Relaxed structures: Fm-3m LaS(100) on Fm-3m CaS(100)

1 cell of LaS(100) on 1 of CaS(100), with [01-1] along [011]; the film is strained by −3.1% and −3.1% in the plane and +1.1% along its normal. The learned potential PET-MAD placed the film on the substrate, for up to three pairs of terminations. DFT then relaxed up to 6 Å on each side of the interface, with the rest of the substrate held and the rest of the film rigid, and the same atoms of each slab alone.

The interface (7 Ca, 4 La and 11 S atoms), relaxed in r2SCAN+rVV10:
22
Lattice="4.0193 0 0 0 4.0193 0 0 0 43.2" pbc="T T F"
S 2.013 2.008 7.097
Ca 0.003 4.017 7.178
Ca 2.012 2.009 9.937
S 0.001 4.019 9.971
Ca 0 0 12.794
S 2.01 2.01 12.794
S 0 0 15.636
Ca 2.01 2.01 15.636
Ca 0 0 18.478
S 2.01 2.01 18.478
Ca 2.01 2.009 21.312
S 0.001 4.019 21.318
Ca 0.001 4.018 24.145
S 2.011 2.008 24.152
S 0.003 4.016 27.005
La 2.012 2.007 27.127
S 2.014 2.004 30.03
La 0.004 4.014 30.058
La 2.015 2.003 32.958
S 0.005 4.013 32.953
La 0.005 4.015 35.791
S 2.015 2.006 36.057

The strained slab of Fm-3m LaS(100) alone (4 La and 4 S atoms), relaxed in r2SCAN+rVV10:
8
Lattice="4.0193 0 0 0 4.0193 0 0 0 22.4" pbc="T T F"
S 0.012 4.007 6.65
La 2.022 1.997 6.95
La 0.013 4.005 9.748
S 2.023 1.995 9.761
La 2.024 1.992 12.669
S 0.013 4.003 12.664
La 0.013 4.004 15.502
S 2.024 1.995 15.768
